Relaxed surfaces of CdHg2F6 (I4/mmm)

Miller indices refer to the conventional cell with roughly a = 3.9 Å, c = 16.4 Å. A slab's termination, or an adsorbate's site, needn't be the most stable one. Unless it was free, the lattice is the bulk crystal's, which may come from another functional.

A (103) slab (4 Cd, 24 F and 8 Hg atoms), relaxed in r2SCAN+rVV10:
36
Lattice="3.862 0 0 -1.931 10.0636 0 0 0 25.4969" pbc="T T F"
F 0 2.16 7.23
F 1.931 5.631 7.188
F 0 9.011 7.26
Hg 1.931 3.342 7.958
Hg 0 6.749 7.965
Cd 1.931 10.06 8.062
F 0 4.476 8.73
F 1.931 1.093 8.799
F 1.931 7.867 8.822
F 1.931 3.389 10.373
F 0 6.757 10.397
F 1.931 10.02 10.37
Hg 1.931 1.117 11.168
Hg 0 4.518 11.163
Cd 1.931 7.831 11.172
F 0 8.911 11.931
F 0 2.261 11.954
F 1.931 5.653 11.988
F 1.931 1.133 13.543
F 1.931 7.804 13.509
F 0 4.547 13.566
Hg 0 2.278 14.329
Cd 1.931 5.627 14.325
Hg 0 8.94 14.334
F 0 0.005 15.123
F 1.931 3.438 15.127
F 0 6.7 15.1
F 0 2.301 16.698
F 1.931 5.591 16.675
F 0 8.981 16.767
Cd 1.931 3.398 17.435
Hg 0 0.053 17.539
Hg 0 6.709 17.532
F 0 4.446 18.237
F 1.931 1.234 18.267
F 1.931 7.826 18.309

A (101) slab (3 Cd, 18 F and 6 Hg atoms), relaxed in r2SCAN+rVV10:
27
Lattice="3.862 0 0 -1.931 8.4525 0 0 0 25.0584" pbc="T T F"
F 0.28 1.512 7.187
Hg 1.827 2.916 7.514
F -0.373 4.167 7.532
F 0.03 7.222 8.405
Cd -1.867 8.414 8.856
F 2.043 1.254 9.202
F 1.785 4.054 9.652
Hg -0.075 5.376 9.857
F 1.924 6.694 10.313
F 0.055 0.825 11.007
Hg 1.93 2.204 11.34
F -0.049 3.569 11.527
F -0.024 6.291 12.146
Cd 1.925 7.566 12.52
F 1.943 0.389 12.894
F 1.968 3.112 13.513
Hg -0.01 4.476 13.7
F 1.864 5.855 14.033
F 1.926 8.439 14.727
Hg 1.995 1.305 15.183
F 0.135 2.626 15.388
F -0.124 5.426 15.838
Cd 1.856 6.719 16.183
F -0.042 7.91 16.634
F 2.293 2.513 17.508
Hg 0.092 3.764 17.525
F 1.639 5.168 17.853

A (105) slab (5 Cd, 30 F and 10 Hg atoms), relaxed in r2SCAN+rVV10:
45
Lattice="3.862 0 0 -1.931 12.6861 0 0 0 26.4037" pbc="T T F"
F 1.931 9.756 7.147
F 1.931 5.647 7.381
Hg 1.931 7.656 7.438
F 1.931 0.247 7.933
Cd 0 10.724 8.338
F 0 8.488 8.537
F 0 3.543 8.712
Hg 0 1.261 8.944
F 1.931 11.528 9.197
Hg 1.931 4.541 9.663
F 1.931 6.936 9.791
F 1.931 2.132 9.992
F 0 10.083 10.541
F 0 5.368 10.842
Cd 0 7.707 10.779
F 0 0.674 11.294
Hg 1.931 10.986 11.572
F 1.931 8.605 11.78
F 1.931 3.973 12.147
Hg 1.931 1.63 12.319
F 0 11.914 12.554
F 0 7.073 12.969
Cd 0 4.797 13.202
F 0 2.521 13.435
F 1.931 10.366 13.849
Hg 1.931 7.964 14.085
F 1.931 5.621 14.257
F 1.931 0.989 14.624
Hg 0 11.294 14.831
F 0 8.919 15.11
Cd 0 1.887 15.625
F 0 4.226 15.561
F 1.931 12.197 15.863
F 1.931 7.461 16.411
F 1.931 2.658 16.613
Hg 1.931 5.053 16.741
F 0 10.752 17.207
Hg 0 8.333 17.46
F 0 6.051 17.692
F 0 1.106 17.866
Cd 1.931 11.555 18.065
F 1.931 9.346 18.471
Hg 1.931 1.937 18.966
F 1.931 3.947 19.023
F 0 12.524 19.257

A (110) slab (4 Cd, 24 F and 8 Hg atoms), relaxed in r2SCAN+rVV10:
36
Lattice="5.4618 0 0 -2.7309 8.2289 0 0 0 25.3035" pbc="T T F"
F -1.365 4.114 7.327
F 4.071 1.075 7.439
F -1.34 7.154 7.439
Hg 2.955 2.66 8.476
Hg -0.224 5.569 8.476
Cd 0 0 8.634
F 1.365 4.114 9.451
F 1.537 1.357 9.652
F 1.194 6.872 9.652
F -1.365 4.114 10.115
F 4.247 1.249 10.168
F -1.516 6.98 10.168
Hg 0.089 2.753 11.221
Hg 2.641 5.476 11.221
Cd 2.731 0 11.305
F 1.312 1.311 12.467
F 1.365 4.114 12.487
F 1.419 6.918 12.467
F 4.043 1.311 12.837
F -1.365 4.114 12.817
F -1.312 6.918 12.837
Cd 0 0 13.998
Hg 2.82 2.753 14.083
Hg -0.089 5.476 14.083
F 1.516 1.249 15.136
F 1.215 6.98 15.136
F 1.365 4.114 15.189
F 4.268 1.357 15.652
F -1.537 6.872 15.652
F -1.365 4.114 15.852
Cd 2.731 0 16.669
Hg 0.224 2.66 16.827
Hg 2.507 5.569 16.827
F 1.34 1.075 17.864
F 1.391 7.154 17.864
F 1.365 4.114 17.976

A (103) slab (6 Cd, 36 F and 12 Hg atoms), relaxed in r2SCAN+rVV10 with the first 18 atoms held:
54
Lattice="3.862 0 0 -1.931 10.0636 0 0 0 31.8128" pbc="T T F"
F 1.931 1.141 13.538
F 1.931 7.805 13.506
F 0 4.541 13.57
Hg 0 2.283 14.342
Cd 1.931 5.617 14.327
Hg 0 8.952 14.313
F 0 0.03 15.117
F 1.931 3.43 15.149
F 0 6.693 15.085
F 0 2.318 16.728
F 1.931 5.582 16.664
F 0 8.982 16.696
Hg 0 0.06 17.5
Cd 1.931 3.394 17.485
Hg 0 6.728 17.471
F 0 4.47 18.243
F 1.931 1.206 18.307
F 1.931 7.87 18.275
F 0 2.16 7.23
F 1.931 5.631 7.188
F 0 9.012 7.26
Hg 1.931 3.342 7.957
Hg 0 6.749 7.964
Cd 1.931 10.06 8.065
F 0 4.477 8.73
F 1.931 1.094 8.8
F 1.931 7.867 8.822
F 1.931 3.392 10.371
F 0 6.754 10.397
F 1.931 10.018 10.373
Hg 1.931 1.123 11.169
Hg 0 4.515 11.164
Cd 1.931 7.826 11.17
F 0 8.911 11.927
F 0 2.263 11.955
F 1.931 5.651 11.99
F 1.931 3.36 19.823
F 0 0.101 19.886
F 0 6.748 19.858
Cd 1.931 1.185 20.642
Hg 0 4.496 20.649
Hg 1.931 7.889 20.644
F 0 2.257 21.416
F 1.931 5.619 21.441
F 0 9.057 21.44
F 1.931 1.144 22.991
F 1.931 7.917 23.013
F 0 4.535 23.083
Cd 0 9.015 23.748
Hg 0 2.263 23.849
Hg 1.931 5.669 23.855
F 0 -0.001 24.552
F 1.931 3.38 24.625
F 0 6.851 24.583
